Relaxed structures from a DFT study of COH adsorbed on W(110)

They can include metastable forms and reference structures, such as a clean host or a free molecule. Learned potentials proposed many of the starting structures, and made any amorphous part.

A slab (CHOW64), relaxed in rev-vdW-DF2 with the first 32 atoms held:
67
Lattice="10.9878 0 0 -3.6626 10.3594 0 0 0 22.5" pbc="T T F"
W 0 0 6
W 2.747 0 6
W 5.494 0 6
W 8.241 0 6
W -0.916 2.59 6
W 1.831 2.59 6
W 4.578 2.59 6
W 7.325 2.59 6
W -1.831 5.18 6
W 0.916 5.18 6
W 3.663 5.18 6
W 6.41 5.18 6
W -2.747 7.769 6
W 0 7.769 6
W 2.747 7.769 6
W 5.494 7.769 6
W 0.916 1.295 8.243
W 3.663 1.295 8.243
W 6.41 1.295 8.243
W 9.156 1.295 8.243
W 0 3.885 8.243
W 2.747 3.885 8.243
W 5.494 3.885 8.243
W 8.241 3.885 8.243
W -0.916 6.475 8.243
W 1.831 6.475 8.243
W 4.578 6.475 8.243
W 7.325 6.475 8.243
W -1.831 9.064 8.243
W 0.916 9.064 8.243
W 3.663 9.064 8.243
W 6.41 9.064 8.243
W 2.747 0 10.492
W 5.489 0.01 10.489
W 8.241 0 10.489
W 1.821 2.593 10.501
W 4.564 2.6 10.497
W 7.314 2.591 10.489
W 10.053 2.563 10.453
W -1.825 5.171 10.501
W 0.917 5.181 10.484
W 3.656 5.19 10.501
W 6.41 5.18 10.492
W -2.732 7.759 10.497
W 0.012 7.767 10.501
W 2.766 7.796 10.453
W 5.505 7.768 10.489
W -3.658 10.349 10.489
W 9.164 1.305 12.637
W 3.656 9.055 12.635
W 0.924 1.286 12.661
W 3.651 1.317 12.657
W 6.405 1.299 12.655
W -0.034 3.837 12.674
W 2.715 3.905 12.712
W 5.469 3.888 12.657
W 8.23 3.889 12.661
W -0.886 6.452 12.712
W 1.864 6.521 12.681
W 4.589 6.47 12.659
W 7.35 6.471 12.657
W -1.82 9.043 12.657
W 0.908 9.074 12.659
W 6.415 9.061 12.655
C 0.912 5.179 13.988
O 0.942 5.223 15.358
H 0.417 4.482 15.724

A slab (CHOW64), relaxed in rev-vdW-DF2 with the first 32 atoms held:
67
Lattice="10.9878 0 0 -3.6626 10.3594 0 0 0 22.5" pbc="T T F"
W 0 0 6
W 2.747 0 6
W 5.494 0 6
W 8.241 0 6
W -0.916 2.59 6
W 1.831 2.59 6
W 4.578 2.59 6
W 7.325 2.59 6
W -1.831 5.18 6
W 0.916 5.18 6
W 3.663 5.18 6
W 6.41 5.18 6
W -2.747 7.769 6
W 0 7.769 6
W 2.747 7.769 6
W 5.494 7.769 6
W 0.916 1.295 8.243
W 3.663 1.295 8.243
W 6.41 1.295 8.243
W 9.156 1.295 8.243
W 0 3.885 8.243
W 2.747 3.885 8.243
W 5.494 3.885 8.243
W 8.241 3.885 8.243
W -0.916 6.475 8.243
W 1.831 6.475 8.243
W 4.578 6.475 8.243
W 7.325 6.475 8.243
W -1.831 9.064 8.243
W 0.916 9.064 8.243
W 3.663 9.064 8.243
W 6.41 9.064 8.243
W 0.001 0.001 10.484
W 2.74 0.01 10.501
W 5.494 0 10.492
W -0.904 2.587 10.501
W 1.85 2.616 10.453
W 4.589 2.588 10.489
W 7.34 2.579 10.497
W -1.831 5.18 10.492
W 0.911 5.189 10.489
W 3.662 5.179 10.489
W 6.414 5.17 10.489
W 5.475 7.743 10.453
W -0.015 7.78 10.497
W 2.736 7.77 10.489
W 8.23 7.772 10.501
W 4.584 10.35 10.501
W 2.74 3.875 12.635
W 4.585 6.484 12.637
W 0.948 1.341 12.681
W 3.674 1.29 12.659
W 6.434 1.291 12.657
W 9.186 1.272 12.712
W -0.008 3.894 12.659
W 5.5 3.881 12.655
W 8.252 3.863 12.657
W -0.927 6.497 12.657
W 1.826 6.479 12.655
W 7.333 6.466 12.661
W 6.375 9.016 12.674
W -1.863 9.085 12.711
W 0.891 9.068 12.657
W 3.651 9.069 12.661
C 7.324 10.356 13.988
O 0.03 0.038 15.358
H 6.833 9.654 15.723

A slab (CHOW64), relaxed in rev-vdW-DF2 with the first 32 atoms held:
67
Lattice="10.9878 0 0 -3.6626 10.3594 0 0 0 22.5" pbc="T T F"
W 0 0 6
W 2.747 0 6
W 5.494 0 6
W 8.241 0 6
W -0.916 2.59 6
W 1.831 2.59 6
W 4.578 2.59 6
W 7.325 2.59 6
W -1.831 5.18 6
W 0.916 5.18 6
W 3.663 5.18 6
W 6.41 5.18 6
W -2.747 7.769 6
W 0 7.769 6
W 2.747 7.769 6
W 5.494 7.769 6
W 0.916 1.295 8.243
W 3.663 1.295 8.243
W 6.41 1.295 8.243
W 9.156 1.295 8.243
W 0 3.885 8.243
W 2.747 3.885 8.243
W 5.494 3.885 8.243
W 8.241 3.885 8.243
W -0.916 6.475 8.243
W 1.831 6.475 8.243
W 4.578 6.475 8.243
W 7.325 6.475 8.243
W -1.831 9.064 8.243
W 0.916 9.064 8.243
W 3.663 9.064 8.243
W 6.41 9.064 8.243
W 5.483 0.003 10.501
W 8.226 0.01 10.497
W 10.977 0.001 10.489
W -0.915 2.59 10.492
W 1.838 2.58 10.501
W 4.577 2.588 10.484
W 7.319 2.599 10.501
W -1.82 5.179 10.489
W 0.931 5.169 10.497
W 3.674 5.177 10.501
W 6.429 5.206 10.452
W -2.747 7.77 10.489
W 0.005 7.76 10.489
W 2.747 7.77 10.492
W 5.49 7.78 10.489
W -0.933 10.333 10.453
W 7.32 6.464 12.638
W -1.824 9.072 12.634
W 3.631 1.249 12.682
W 0.906 1.299 12.659
W 6.381 1.317 12.713
W 9.133 1.298 12.657
W 0.026 3.881 12.657
W 2.78 3.863 12.712
W 5.53 3.933 12.672
W 8.254 3.88 12.66
W -0.909 6.47 12.656
W 1.844 6.452 12.657
W 4.572 6.483 12.661
W 0.925 9.055 12.659
W 3.652 9.086 12.658
W 6.405 9.067 12.656
C 4.578 2.597 13.987
O 4.545 2.566 15.358
H 5.075 3.306 15.717
